Relaxed structures: P63/mmc K3Bi(10-11) on Fm-3m MgO(100)

1 cell of K3Bi(10-11) on 8 of MgO(100), with [1-210] along [011]; the film is strained by −2.1% and −3.4% in the plane and +2.2% along its normal. The learned potential PET-MAD placed the film on the substrate, for up to three pairs of terminations. DFT then relaxed up to 6 Å on each side of the interface, with the rest of the substrate held and the rest of the film rigid, and the same atoms of each slab alone.

The interface (10 Bi, 30 K, 72 Mg and 72 O atoms), relaxed in r2SCAN+rVV10:
184
Lattice="-5.9181 0 0 -2.9591 -11.8363 0 0 0 56" pbc="T T F"
O -7.4 -10.357 7.011
O -4.441 -10.357 7.011
Mg -5.921 -8.878 7.027
Mg -2.962 -8.878 7.027
O -7.4 -7.398 7.011
O -4.441 -7.398 7.011
Mg -5.921 -5.918 7.027
Mg -2.962 -5.918 7.027
O -4.441 -4.439 7.011
O -1.482 -4.439 7.011
Mg -5.921 -2.959 7.027
Mg -2.962 -2.959 7.027
O -4.441 -1.48 7.011
O -1.482 -1.48 7.011
Mg -2.962 0 7.027
Mg -0.003 0 7.027
Mg -7.4 -10.357 9.115
Mg -4.441 -10.357 9.115
O -5.921 -8.878 9.134
O -2.962 -8.878 9.134
Mg -7.4 -7.398 9.115
Mg -4.441 -7.398 9.115
O -5.921 -5.919 9.134
O -2.962 -5.919 9.134
Mg -4.441 -4.439 9.115
Mg -1.482 -4.439 9.115
O -5.921 -2.96 9.134
O -2.962 -2.96 9.134
Mg -4.441 -1.48 9.115
Mg -1.482 -1.48 9.115
O -2.962 -0.001 9.134
O -0.003 -0.001 9.134
O -7.399 -10.357 11.227
O -4.44 -10.357 11.227
Mg -5.92 -8.878 11.21
Mg -2.961 -8.878 11.21
O -7.399 -7.398 11.227
O -4.44 -7.398 11.227
Mg -5.92 -5.919 11.21
Mg -2.961 -5.919 11.21
O -4.44 -4.439 11.227
O -1.481 -4.439 11.227
Mg -5.92 -2.959 11.21
Mg -2.961 -2.959 11.21
O -4.44 -1.48 11.227
O -1.481 -1.48 11.227
Mg -2.961 0 11.21
Mg -0.002 0 11.21
Mg -7.398 -10.357 13.31
Mg -4.439 -10.357 13.31
O -5.918 -8.877 13.31
O -2.959 -8.877 13.31
Mg -7.398 -7.398 13.31
Mg -4.439 -7.398 13.31
O -5.918 -5.918 13.31
O -2.959 -5.918 13.31
Mg -4.439 -4.439 13.31
Mg -1.48 -4.439 13.31
O -5.918 -2.959 13.31
O -2.959 -2.959 13.31
Mg -4.439 -1.48 13.31
Mg -1.48 -1.48 13.31
O -2.959 0 13.31
O 0 0 13.31
O -7.398 -10.357 15.402
O -4.439 -10.357 15.402
Mg -5.918 -8.877 15.402
Mg -2.959 -8.877 15.402
O -7.398 -7.398 15.402
O -4.439 -7.398 15.402
Mg -5.918 -5.918 15.402
Mg -2.959 -5.918 15.402
O -4.439 -4.439 15.402
O -1.48 -4.439 15.402
Mg -5.918 -2.959 15.402
Mg -2.959 -2.959 15.402
O -4.439 -1.48 15.402
O -1.48 -1.48 15.402
Mg -2.959 0 15.402
Mg 0 0 15.402
Mg -7.398 -10.357 17.494
Mg -4.439 -10.357 17.494
O -5.918 -8.877 17.494
O -2.959 -8.877 17.494
Mg -7.398 -7.398 17.494
Mg -4.439 -7.398 17.494
O -5.918 -5.918 17.494
O -2.959 -5.918 17.494
Mg -4.439 -4.439 17.494
Mg -1.48 -4.439 17.494
O -5.918 -2.959 17.494
O -2.959 -2.959 17.494
Mg -4.439 -1.48 17.494
Mg -1.48 -1.48 17.494
O -2.959 0 17.494
O 0 0 17.494
Mg -5.919 -11.832 19.593
Mg -2.958 -11.832 19.592
O -7.397 -10.361 19.596
O -4.438 -10.36 19.6
Mg -5.92 -8.879 19.597
Mg -2.957 -8.879 19.597
O -7.397 -7.401 19.597
O -4.438 -7.402 19.595
Mg -5.919 -5.923 19.594
Mg -2.958 -5.923 19.595
O -4.438 -4.437 19.594
O -1.479 -4.436 19.593
Mg -5.919 -2.964 19.589
Mg -2.958 -2.964 19.589
O -4.438 -1.482 19.598
O -1.479 -1.48 19.597
Mg -7.397 -10.337 21.709
Mg -4.438 -10.338 21.711
O -5.921 -8.891 21.703
O -2.955 -8.891 21.703
Mg -7.398 -7.407 21.715
Mg -4.438 -7.411 21.692
O -5.921 -5.911 21.684
O -2.955 -5.911 21.685
Mg -1.479 -4.458 21.695
Mg -4.438 -4.449 21.693
O -5.919 -2.96 21.697
O -2.958 -2.96 21.697
Mg -4.438 -1.49 21.683
Mg -1.479 -1.484 21.684
O -5.913 -0.006 21.695
O -2.963 -0.005 21.695
O -4.438 -7.399 23.721
Mg -5.911 -0.006 23.732
Mg -2.965 -0.005 23.732
O -7.397 -10.375 23.846
O -7.396 -7.382 23.816
Mg -5.889 -5.946 23.779
Mg -2.987 -5.946 23.784
O -4.438 -4.423 23.815
Mg -5.937 -2.981 23.767
Mg -2.939 -2.982 23.764
O -1.48 -1.478 23.799
O -4.438 -10.386 23.882
Mg -5.914 -8.842 23.869
Mg -2.962 -8.841 23.871
O -1.479 -4.457 23.86
O -4.438 -1.491 23.887
K -4.425 -10.864 26.634
K -4.417 -1.911 26.718
K -1.457 -5.495 26.827
Bi -4.414 -7.569 27.51
Bi -1.456 -2.158 28.555
K -7.372 -8.594 29.05
K -4.414 -4.596 29.356
K -4.411 -10.841 30.327
K -4.411 -1.341 30.872
K -4.412 -7.617 31.727
K -1.452 -3.683 31.735
Bi -7.371 -9.959 32.497
Bi -4.412 -4.455 33.39
K -4.412 -10.731 34.153
K -7.371 -6.797 34.161
K -4.412 -1.253 34.965
K -1.453 -3.61 35.795
K -7.371 -9.901 36.599
K -4.411 -5.966 36.607
Bi -1.453 -0.406 37.369
Bi -7.371 -6.738 38.262
K -4.412 -9.08 39.033
K -4.412 -1.178 39.024
K -1.453 -3.536 39.837
K -4.412 -5.893 40.666
K -7.37 -8.249 41.479
K -1.453 -0.347 41.47
Bi -4.412 -2.69 42.241
Bi -4.412 -9.021 43.134
K -7.371 -11.364 43.905
K -1.453 -3.462 43.896
K -4.415 -5.855 44.829
K -7.369 -8.197 45.415
K -4.412 -2.536 46.183
K -4.413 -10.406 46.394
Bi -1.457 -4.974 47.223
Bi -7.369 -11.376 47.818
K -1.454 -1.198 49.015
K -4.416 -4.733 49.098
K -7.389 -8.254 49.224

The strained slab of P63/mmc K3Bi(10-11) alone (10 Bi and 30 K atoms), relaxed in r2SCAN+rVV10:
40
Lattice="-5.9181 0 0 -2.9591 -11.8363 0 0 0 35.84" pbc="T T F"
K -4.401 -10.859 6.513
K -4.403 -2.579 6.628
K -7.359 -6.076 6.732
Bi -4.392 -7.743 7.92
Bi -1.442 -2.305 8.509
K -7.354 -8.708 9.346
K -4.398 -4.753 9.564
K -4.395 -10.931 10.321
K -4.396 -1.437 10.903
K -4.396 -7.765 11.83
K -1.437 -3.83 11.839
Bi -7.355 -10.107 12.6
Bi -4.396 -4.602 13.493
K -4.396 -10.879 14.256
K -7.355 -6.945 14.265
K -4.396 -1.4 15.069
K -1.437 -3.757 15.898
K -7.355 -10.048 16.702
K -4.396 -6.114 16.71
Bi -1.437 -0.554 17.472
Bi -7.355 -6.886 18.365
K -4.396 -9.228 19.136
K -4.396 -1.326 19.128
K -1.438 -3.683 19.94
K -4.396 -6.04 20.77
K -7.355 -8.397 21.582
K -1.437 -0.495 21.574
Bi -4.396 -2.837 22.344
Bi -4.396 -9.169 23.237
K -7.355 -11.511 24.008
K -1.438 -3.609 23.999
K -4.4 -6.002 24.933
K -7.354 -8.345 25.518
K -4.397 -2.683 26.286
K -4.397 -10.553 26.497
Bi -1.442 -5.121 27.326
Bi -7.354 -11.523 27.921
K -1.439 -1.346 29.118
K -4.401 -4.88 29.202
K -7.373 -8.401 29.328

The interface (10 Bi, 30 K, 72 Mg and 72 O atoms), relaxed in r2SCAN+rVV10:
184
Lattice="-5.9181 0 0 -2.9591 -11.8363 0 0 0 56" pbc="T T F"
O -7.4 -10.357 6.545
O -4.441 -10.357 6.545
O -7.4 -7.398 6.545
O -4.441 -7.398 6.545
O -4.441 -4.439 6.545
O -1.482 -4.439 6.545
O -4.441 -1.48 6.545
O -1.482 -1.48 6.545
Mg -5.921 -8.878 6.56
Mg -2.962 -8.878 6.56
Mg -5.921 -5.918 6.56
Mg -2.962 -5.918 6.56
Mg -5.921 -2.959 6.56
Mg -2.962 -2.959 6.56
Mg -2.962 0 6.56
Mg -0.003 0 6.56
Mg -7.4 -10.357 8.649
Mg -4.441 -10.357 8.649
Mg -7.4 -7.398 8.649
Mg -4.441 -7.398 8.649
Mg -4.441 -4.439 8.649
Mg -1.482 -4.439 8.649
Mg -4.441 -1.48 8.649
Mg -1.482 -1.48 8.649
O -5.921 -8.878 8.667
O -2.962 -8.878 8.667
O -5.921 -5.919 8.667
O -2.962 -5.919 8.667
O -5.921 -2.96 8.667
O -2.962 -2.96 8.667
O -2.962 -0.001 8.667
O -0.003 -0.001 8.667
Mg -5.92 -8.878 10.743
Mg -2.961 -8.878 10.743
Mg -5.92 -5.919 10.743
Mg -2.961 -5.919 10.743
Mg -5.92 -2.959 10.743
Mg -2.961 -2.959 10.743
Mg -2.961 0 10.743
Mg -0.002 0 10.743
O -7.399 -10.357 10.761
O -4.44 -10.357 10.761
O -7.399 -7.398 10.761
O -4.44 -7.398 10.761
O -4.44 -4.439 10.761
O -1.481 -4.439 10.761
O -4.44 -1.48 10.761
O -1.481 -1.48 10.761
Mg -7.398 -10.357 12.843
Mg -4.439 -10.357 12.843
O -5.918 -8.877 12.843
O -2.959 -8.877 12.843
Mg -7.398 -7.398 12.843
Mg -4.439 -7.398 12.843
O -5.918 -5.918 12.843
O -2.959 -5.918 12.843
Mg -4.439 -4.439 12.843
Mg -1.48 -4.439 12.843
O -5.918 -2.959 12.843
O -2.959 -2.959 12.843
Mg -4.439 -1.48 12.843
Mg -1.48 -1.48 12.843
O -2.959 0 12.843
O 0 0 12.843
O -7.398 -10.357 14.936
O -4.439 -10.357 14.936
Mg -5.918 -8.877 14.936
Mg -2.959 -8.877 14.936
O -7.398 -7.398 14.936
O -4.439 -7.398 14.936
Mg -5.918 -5.918 14.936
Mg -2.959 -5.918 14.936
O -4.439 -4.439 14.936
O -1.48 -4.439 14.936
Mg -5.918 -2.959 14.936
Mg -2.959 -2.959 14.936
O -4.439 -1.48 14.936
O -1.48 -1.48 14.936
Mg -2.959 0 14.936
Mg 0 0 14.936
Mg -7.398 -10.357 17.028
Mg -4.439 -10.357 17.028
O -5.918 -8.877 17.028
O -2.959 -8.877 17.028
Mg -7.398 -7.398 17.028
Mg -4.439 -7.398 17.028
O -5.918 -5.918 17.028
O -2.959 -5.918 17.028
Mg -4.439 -4.439 17.028
Mg -1.48 -4.439 17.028
O -5.918 -2.959 17.028
O -2.959 -2.959 17.028
Mg -4.439 -1.48 17.028
Mg -1.48 -1.48 17.028
O -2.959 0 17.028
O 0 0 17.028
O -7.398 -10.359 19.123
O -4.438 -10.357 19.126
Mg -5.922 -8.873 19.125
Mg -2.955 -8.873 19.125
O -7.398 -7.395 19.13
O -4.439 -7.396 19.134
Mg -5.921 -5.916 19.133
Mg -2.956 -5.916 19.133
O -4.439 -4.442 19.135
O -1.48 -4.438 19.135
Mg -5.918 -2.965 19.13
Mg -2.959 -2.965 19.13
O -4.438 -1.482 19.129
O -1.479 -1.479 19.128
Mg -5.916 -0.002 19.12
Mg -2.961 -0.002 19.12
Mg -7.398 -10.356 21.218
Mg -4.438 -10.356 21.206
O -5.93 -8.884 21.217
O -2.947 -8.884 21.218
Mg -4.438 -7.383 21.229
O -5.929 -5.917 21.246
O -2.948 -5.917 21.247
Mg -4.438 -4.45 21.246
O -5.918 -2.957 21.23
O -2.958 -2.957 21.231
Mg -4.438 -1.481 21.224
Mg -1.479 -1.487 21.219
O -5.91 0 21.221
O -2.967 0 21.221
Mg -7.398 -7.384 21.251
Mg -1.48 -4.453 21.258
Mg -5.888 -11.833 23.291
Mg -2.986 -11.832 23.289
O -4.439 -10.362 23.303
Mg -5.889 -8.882 23.273
Mg -2.989 -8.88 23.28
O -4.44 -7.422 23.279
O -4.439 -4.413 23.322
Mg -5.91 -2.954 23.303
Mg -2.966 -2.955 23.304
O -1.479 -1.484 23.313
O -7.397 -10.359 23.419
O -7.398 -7.426 23.425
Mg -5.882 -5.929 23.405
Mg -2.995 -5.929 23.411
O -1.479 -4.431 23.437
O -4.438 -1.454 23.405
K -7.376 -8.211 26.172
K -1.46 -4.165 26.307
K -4.426 -0.524 26.251
Bi -4.41 -6.359 27.143
Bi -1.466 -1.002 28.069
K -4.419 -3.201 28.846
K -7.373 -6.448 29.248
K -4.416 -9.459 29.296
K -7.377 -11.801 30.431
K -4.417 -6.302 31.3
K -1.458 -2.368 31.308
Bi -7.376 -8.644 32.07
Bi -4.417 -3.14 32.963
K -4.418 -9.416 33.725
K -1.458 -5.482 33.734
K -7.377 -11.774 34.538
K -1.458 -2.295 35.367
K -7.377 -8.585 36.171
K -4.417 -4.651 36.18
Bi -4.417 -10.928 36.941
Bi -1.458 -5.423 37.835
K -7.377 -11.7 38.597
K -4.417 -7.765 38.606
K -1.459 -2.221 39.41
K -4.418 -4.578 40.239
K -4.417 -10.869 41.043
K -7.376 -6.934 41.052
Bi -4.417 -1.375 41.813
Bi -4.417 -7.706 42.706
K -7.376 -10.049 43.478
K -1.459 -2.147 43.469
K -4.422 -4.539 44.29
K -7.374 -6.93 45.524
K -4.413 -9.586 45.758
K -4.422 -1.272 45.905
Bi -1.466 -3.552 46.63
Bi -7.369 -10.008 47.747
K -4.422 -4.253 48.386
K -1.468 -0.611 48.571
K -4.401 -8.757 49.415

The strained slab of P63/mmc K3Bi(10-11) alone (10 Bi and 30 K atoms), relaxed in r2SCAN+rVV10:
40
Lattice="-5.9181 0 0 -2.9591 -11.8363 0 0 0 38.4" pbc="T T F"
K -7.379 -7.588 7.186
K -1.486 -3.916 8.013
K -4.439 -0.257 8.196
Bi -4.423 -6.339 8.844
Bi -1.479 -0.975 9.95
K -4.434 -3.245 10.687
K -7.385 -6.765 10.817
K -4.427 -9.446 11.037
K -7.386 -11.818 12.284
K -4.428 -6.314 13.098
K -1.469 -2.38 13.107
Bi -7.387 -8.656 13.869
Bi -4.428 -3.152 14.762
K -4.428 -9.428 15.524
K -1.469 -5.494 15.533
K -7.387 -11.786 16.337
K -1.469 -2.307 17.166
K -7.387 -8.598 17.97
K -4.428 -4.663 17.979
Bi -4.428 -10.94 18.74
Bi -1.469 -5.435 19.634
K -7.387 -11.712 20.396
K -4.428 -7.777 20.405
K -1.469 -2.233 21.209
K -4.428 -4.59 22.038
K -4.428 -10.881 22.842
K -7.387 -6.946 22.851
Bi -4.428 -1.387 23.612
Bi -4.428 -7.718 24.505
K -7.387 -10.061 25.276
K -1.469 -2.159 25.268
K -4.433 -4.551 26.089
K -7.385 -6.942 27.323
K -4.424 -9.598 27.557
K -4.432 -1.284 27.704
Bi -1.477 -3.564 28.429
Bi -7.38 -10.02 29.546
K -4.432 -4.265 30.185
K -1.479 -0.623 30.37
K -4.411 -8.769 31.214
